Relaxed structures: F-43m BP(110) on Fm-3m NaCl(110)

3 cells of BP(110) on 2 of NaCl(110), with [1-1-2] along [001]; the film is strained by +0.1% and +0.1% in the plane and +0.1% along its normal. The learned potential PET-MAD placed the film on the substrate, for up to three pairs of terminations. DFT then relaxed up to 6 Å on each side of the interface, with the rest of the substrate held and the rest of the film rigid, and the same atoms of each slab alone.

The interface (42 B, 20 Cl, 20 Na and 42 P atoms), relaxed in r2SCAN+rVV10:
124
Lattice="0 5.5514 0 -7.8509 0 0 0 0 56" pbc="T T F"
Cl -5.883 0 7.326
Cl -1.958 0 7.326
Na -5.893 2.779 7.526
Na -1.967 2.779 7.526
Na -7.845 0.002 9.244
Na -3.919 0.002 9.244
Cl -3.927 2.776 9.339
Cl -0.001 2.776 9.339
Cl -5.887 0 11.265
Cl -1.962 0 11.265
Na -5.892 2.776 11.313
Na -1.966 2.776 11.313
Na -3.926 0 13.247
Na 0 0 13.247
Cl -3.926 2.776 13.247
Cl 0 2.776 13.247
Cl -5.888 0 15.21
Cl -1.963 0 15.21
Na -5.888 2.776 15.21
Na -1.963 2.776 15.21
Na -3.926 0 17.172
Na 0 0 17.172
Cl -3.926 2.776 17.172
Cl 0 2.776 17.172
Cl -5.888 0 19.135
Cl -1.963 0 19.135
Na -5.888 2.776 19.135
Na -1.963 2.776 19.135
Cl -0.012 2.802 21.044
Na -0.014 0.029 21.139
Na -3.941 5.525 21.09
Cl -3.921 2.752 21.162
Cl -2.077 0.017 23.042
Na -5.96 2.754 22.97
Na -1.888 2.781 23.111
Cl -5.806 5.497 23.153
Cl -7.748 2.454 24.828
Na -0.182 5.229 24.915
Na -4.129 0.536 25.31
Cl -2.916 3.786 25.926
P -5.333 3.133 27.631
P -2.699 1.314 27.658
B -3.373 3.148 27.748
P -0.056 5.029 27.677
B -0.845 1.169 28.071
B -6.055 4.84 28.085
B -3.306 0.422 29.331
P -5.252 0.458 29.331
B -5.951 2.282 29.328
P -0.041 2.307 29.339
P -2.682 4.131 29.282
B -0.738 4.115 29.337
B -0.716 1.348 30.946
P -2.672 1.353 30.926
P -5.289 3.202 30.924
B -3.328 3.201 30.905
B -5.949 5.047 30.938
P -0.061 5.054 30.924
P -5.288 0.433 32.531
B -3.327 0.431 32.529
B -5.941 2.282 32.531
P -0.052 2.284 32.533
P -2.675 4.13 32.517
B -0.712 4.131 32.53
P -2.673 1.355 34.13
B -0.71 1.355 34.13
P -5.29 3.206 34.13
B -3.327 3.206 34.13
B -5.944 5.056 34.13
P -0.056 5.056 34.13
P -5.29 0.43 35.732
B -3.327 0.43 35.732
B -5.944 2.28 35.732
P -0.056 2.28 35.732
P -2.673 4.131 35.732
B -0.71 4.131 35.732
P -2.673 1.355 37.334
B -0.71 1.355 37.334
P -5.29 3.206 37.334
B -3.327 3.206 37.334
B -5.944 5.056 37.334
P -0.056 5.056 37.334
P -5.29 0.43 38.936
B -3.327 0.43 38.936
B -5.944 2.28 38.936
P -0.056 2.28 38.936
P -2.673 4.131 38.936
B -0.71 4.131 38.936
P -2.673 1.355 40.538
B -0.71 1.355 40.538
P -5.29 3.206 40.538
B -3.327 3.206 40.538
B -5.944 5.056 40.538
P -0.056 5.056 40.538
P -5.29 0.43 42.139
B -3.327 0.43 42.139
B -5.944 2.28 42.139
P -0.056 2.28 42.139
P -2.673 4.131 42.139
B -0.71 4.131 42.139
P -2.673 1.355 43.741
B -0.71 1.355 43.741
P -5.29 3.206 43.741
B -3.327 3.206 43.741
B -5.944 5.056 43.741
P -0.056 5.056 43.741
P -5.292 0.428 45.347
B -3.329 0.429 45.334
B -5.946 2.279 45.334
P -0.058 2.279 45.347
P -2.675 4.129 45.347
B -0.712 4.13 45.334
P -2.656 1.382 46.944
P -5.273 3.233 46.944
P -0.039 5.083 46.944
B -0.709 1.359 46.967
B -3.326 3.209 46.967
B -5.943 5.06 46.967
B -3.466 0.241 48.213
B -6.083 2.091 48.213
B -0.849 3.942 48.213
P -5.317 0.398 48.683
P -0.083 2.248 48.683
P -2.7 4.098 48.683

The strained slab of F-43m BP(110) alone (42 B and 42 P atoms), relaxed in r2SCAN+rVV10:
84
Lattice="0 5.5514 0 -7.8509 0 0 0 0 34.56" pbc="T T F"
P -2.731 1.297 6.731
P -5.349 3.147 6.731
P -0.115 4.997 6.73
B -0.879 1.14 7.205
B -3.497 2.991 7.205
B -6.114 4.842 7.205
P -5.297 0.441 8.464
B -3.351 0.418 8.457
B -5.968 2.268 8.457
P -0.064 2.292 8.464
P -2.681 4.142 8.464
B -0.735 4.118 8.457
P -2.697 1.343 10.062
B -0.736 1.34 10.08
P -5.314 3.193 10.062
B -3.354 3.191 10.079
B -5.971 5.041 10.079
P -0.08 5.044 10.062
P -5.311 0.421 11.672
B -3.349 0.42 11.67
B -5.966 2.271 11.67
P -0.077 2.272 11.673
P -2.695 4.122 11.672
B -0.733 4.122 11.67
P -2.697 1.344 13.273
B -0.734 1.344 13.273
P -5.314 3.194 13.273
B -3.351 3.194 13.273
B -5.968 5.045 13.273
P -0.08 5.045 13.273
P -5.314 0.418 14.874
B -3.351 0.418 14.874
B -5.968 2.269 14.874
P -0.08 2.269 14.874
P -2.697 4.119 14.874
B -0.734 4.119 14.874
P -2.697 1.344 16.476
B -0.734 1.344 16.476
P -5.314 3.194 16.476
B -3.351 3.194 16.476
B -5.968 5.045 16.476
P -0.08 5.045 16.476
P -5.314 0.418 18.078
B -3.351 0.418 18.078
B -5.968 2.269 18.078
P -0.08 2.269 18.078
P -2.697 4.119 18.078
B -0.734 4.119 18.078
P -2.697 1.344 19.68
B -0.734 1.344 19.68
P -5.314 3.194 19.68
B -3.351 3.194 19.68
B -5.968 5.045 19.68
P -0.08 5.045 19.68
P -5.314 0.418 21.282
B -3.351 0.418 21.282
B -5.968 2.269 21.282
P -0.08 2.269 21.282
P -2.697 4.119 21.282
B -0.734 4.119 21.282
P -2.697 1.344 22.884
B -0.734 1.344 22.884
P -5.314 3.194 22.884
B -3.351 3.194 22.884
B -5.968 5.045 22.884
P -0.08 5.045 22.884
P -5.316 0.417 24.49
B -3.353 0.417 24.476
B -5.97 2.268 24.476
P -0.082 2.267 24.49
P -2.699 4.117 24.49
B -0.736 4.118 24.476
B -0.733 1.347 26.11
P -2.68 1.371 26.086
P -5.297 3.221 26.086
B -3.35 3.198 26.11
B -5.967 5.048 26.11
P -0.063 5.072 26.086
B -3.491 0.229 27.355
B -6.107 2.08 27.355
B -0.874 3.93 27.355
P -5.341 0.386 27.825
P -0.107 2.236 27.825
P -2.724 4.087 27.825
